Relaxed surfaces of NdSrON (P4/nmm)

Miller indices refer to the conventional cell with roughly a = 5.1 Å, c = 5.3 Å. A slab's termination, or an adsorbate's site, needn't be the most stable one. Unless it was free, the lattice is the bulk crystal's, which may come from another functional.

A (001) slab (6 N, 6 Nd, 6 O and 6 Sr atoms), relaxed in r2SCAN with the first 8 atoms held:
24
Lattice="5.1288 0 0 0 5.1288 0 0 0 28.7976" pbc="T T F"
Nd 3.847 3.847 13.003
Nd 1.282 1.282 13.134
N 3.847 1.282 13.068
N 1.282 3.847 13.068
O 1.282 1.282 15.584
Sr 3.847 1.282 15.689
Sr 1.282 3.847 15.689
O 3.847 3.847 15.795
Nd 1.282 1.282 7.917
N 3.847 1.282 7.939
N 1.282 3.847 7.939
Nd 3.847 3.847 7.885
O 1.282 1.282 10.361
Sr 3.847 1.282 10.449
Sr 1.282 3.847 10.449
O 3.847 3.847 10.47
Nd 1.282 1.282 18.331
N 3.847 1.282 18.345
N 1.282 3.847 18.345
Nd 3.847 3.847 18.296
O 1.282 1.282 20.716
O 3.847 3.847 20.763
Sr 3.847 1.282 20.878
Sr 1.282 3.847 20.878

A (100) slab (6 N, 6 Nd, 6 O and 6 Sr atoms), relaxed in r2SCAN:
24
Lattice="5.1288 0 0 0 5.2425 0 0 0 28.3419" pbc="T T F"
Sr 1.282 5.24 7.691
O 3.847 0.16 7.79
Nd 3.847 2.546 7.857
N 1.282 2.65 7.956
N 3.847 2.605 10.198
Nd 1.282 2.65 10.286
O 1.282 5.198 10.303
Sr 3.847 5.232 10.307
O 3.847 0.099 12.871
Nd 3.847 2.559 12.919
Sr 1.282 5.242 12.875
N 1.282 2.636 12.982
N 3.847 2.607 15.36
Nd 1.282 2.684 15.423
Sr 3.847 0.001 15.467
O 1.282 5.143 15.471
Sr 1.282 0.01 18.035
O 3.847 0.044 18.039
N 1.282 2.638 18.144
Nd 3.847 2.592 18.056
N 3.847 2.592 20.386
Nd 1.282 2.697 20.485
O 1.282 5.083 20.552
Sr 3.847 0.003 20.651

A (103) slab (14 N, 14 Nd, 14 O and 14 Sr atoms), relaxed in r2SCAN:
56
Lattice="5.1288 0 0 0 16.2549 0 0 0 26.2719" pbc="T T F"
Sr 3.847 5.107 7.684
Nd 3.847 13.083 7.743
N 1.282 13.027 7.834
O 1.282 5.111 7.878
Sr 1.282 2.798 8.581
O 3.847 2.906 8.672
Nd 1.282 10.919 8.72
N 3.847 10.979 8.686
Sr 3.847 0.483 9.41
O 1.282 0.555 9.623
N 1.282 8.548 9.605
Nd 3.847 8.639 9.604
O 3.847 14.2 9.773
Nd 1.282 6.144 9.919
N 3.847 6.128 9.997
Sr 1.282 14.333 10.01
N 1.282 3.682 11.046
Nd 3.847 3.775 11.016
O 1.282 11.856 11.095
Sr 3.847 11.919 11.07
N 3.847 1.223 11.825
Nd 1.282 1.292 11.823
O 3.847 9.405 11.811
Sr 1.282 9.361 11.999
N 1.282 15.094 12.749
Sr 3.847 6.981 12.78
Nd 3.847 15.192 12.907
O 1.282 7.054 12.959
O 3.847 4.564 13.313
Nd 1.282 12.681 13.365
Sr 1.282 4.637 13.491
N 3.847 12.779 13.523
Sr 3.847 2.257 14.273
Nd 3.847 10.326 14.449
N 1.282 10.395 14.447
O 1.282 2.213 14.461
N 3.847 7.936 15.226
Sr 1.282 15.954 15.202
O 3.847 16.017 15.177
Nd 1.282 7.843 15.256
N 1.282 5.49 16.275
Sr 3.847 13.54 16.262
Nd 3.847 5.474 16.353
O 1.282 13.673 16.499
O 3.847 11.063 16.648
Nd 1.282 2.979 16.668
N 3.847 3.07 16.667
Sr 1.282 11.135 16.862
N 1.282 0.639 17.586
Nd 3.847 0.699 17.552
O 1.282 8.712 17.6
Sr 3.847 8.82 17.691
O 3.847 6.507 18.394
N 3.847 14.846 18.438
Nd 1.282 14.79 18.529
Sr 1.282 6.511 18.588

A (102) slab (10 N, 10 Nd, 10 O and 10 Sr atoms), relaxed in r2SCAN:
40
Lattice="5.1288 0 0 0 11.5196 0 0 0 26.1401" pbc="T T F"
Sr 3.847 5.671 7.827
Nd 1.282 11.258 7.916
O 1.282 5.709 8.035
N 3.847 11.212 7.988
Sr 1.282 3.518 9.011
O 3.847 3.681 9.134
N 1.282 9.347 9.141
Nd 3.847 9.353 9.27
O 1.282 1.11 9.82
Nd 1.282 6.966 9.942
Sr 3.847 1.309 9.969
N 3.847 6.902 10.021
N 1.282 4.66 11.323
Nd 3.847 4.726 11.297
Sr 1.282 10.507 11.401
O 3.847 10.492 11.402
N 3.847 2.357 12.445
Nd 1.282 2.476 12.588
Sr 3.847 8.136 12.55
O 1.282 8.245 12.57
Nd 3.847 0.115 13.552
O 3.847 5.865 13.57
Sr 1.282 5.974 13.59
N 1.282 0.234 13.695
O 1.282 3.619 14.738
Sr 3.847 3.604 14.739
Nd 1.282 9.384 14.843
N 3.847 9.45 14.817
N 1.282 7.208 16.12
Sr 1.282 1.282 16.171
Nd 3.847 7.144 16.198
O 3.847 1.481 16.32
Nd 1.282 4.758 16.87
N 3.847 4.763 16.999
O 1.282 10.429 17.006
Sr 3.847 10.592 17.129
O 3.847 8.402 18.105
N 1.282 2.898 18.152
Nd 3.847 2.852 18.224
Sr 1.282 8.439 18.313

A (113) slab (14 N, 14 Nd, 14 O and 14 Sr atoms), relaxed in r2SCAN:
56
Lattice="7.2532 0 0 3.6266 12.077 0 0 0 26.54" pbc="T T F"
Nd 7.218 2.108 7.756
Sr 9.074 8.416 7.837
N 1.56 0.837 8.638
N 5.65 0.859 8.673
O 3.438 7.037 8.767
O 7.422 7.058 8.774
Sr 5.422 5.628 9.201
Nd 7.206 11.673 9.319
Sr 1.803 5.396 9.432
O 7.216 3.63 9.481
Nd 3.636 11.445 9.653
N 9.028 9.762 9.87
N 5.525 9.949 10.303
O 3.65 4.023 10.372
Sr 1.853 2.29 10.782
Sr 5.407 2.339 10.762
Nd 3.666 8.219 10.834
Nd 7.228 8.282 10.755
O 3.628 0.592 11.43
N 5.454 6.593 11.6
O 7.252 0.617 11.733
N 9.108 6.613 11.797
Nd 3.652 5.005 12.438
Sr 8.999 11.029 12.509
Sr 5.495 11.024 12.557
Nd 7.273 5.142 12.718
O 3.587 9.43 13.14
N 1.743 3.396 13.207
N 5.51 3.431 13.333
O 7.293 9.475 13.4
Nd 7.233 1.686 13.821
Sr 5.385 7.88 13.983
Sr 9.134 7.876 14.031
Nd 3.602 1.822 14.102
N 5.399 0.214 14.743
O 7.255 6.211 14.807
N 1.799 0.234 14.94
O 3.626 6.235 15.11
Nd 7.214 10.685 15.706
Sr 1.846 4.488 15.778
Sr 5.4 4.537 15.758
Nd 3.652 10.622 15.785
O 3.603 2.804 16.168
N 5.355 8.956 16.237
N 9.105 9.143 16.67
Nd 7.244 7.46 16.887
Sr 5.45 1.432 17.108
O 7.29 3.197 17.059
Nd 3.673 7.231 17.221
Sr 1.831 1.199 17.339
O 10.711 11.846 17.766
O 7.442 11.867 17.773
N 5.694 5.991 17.901
N 8.856 5.968 17.867
Sr 9.059 10.488 18.703
Nd 7.288 4.719 18.784
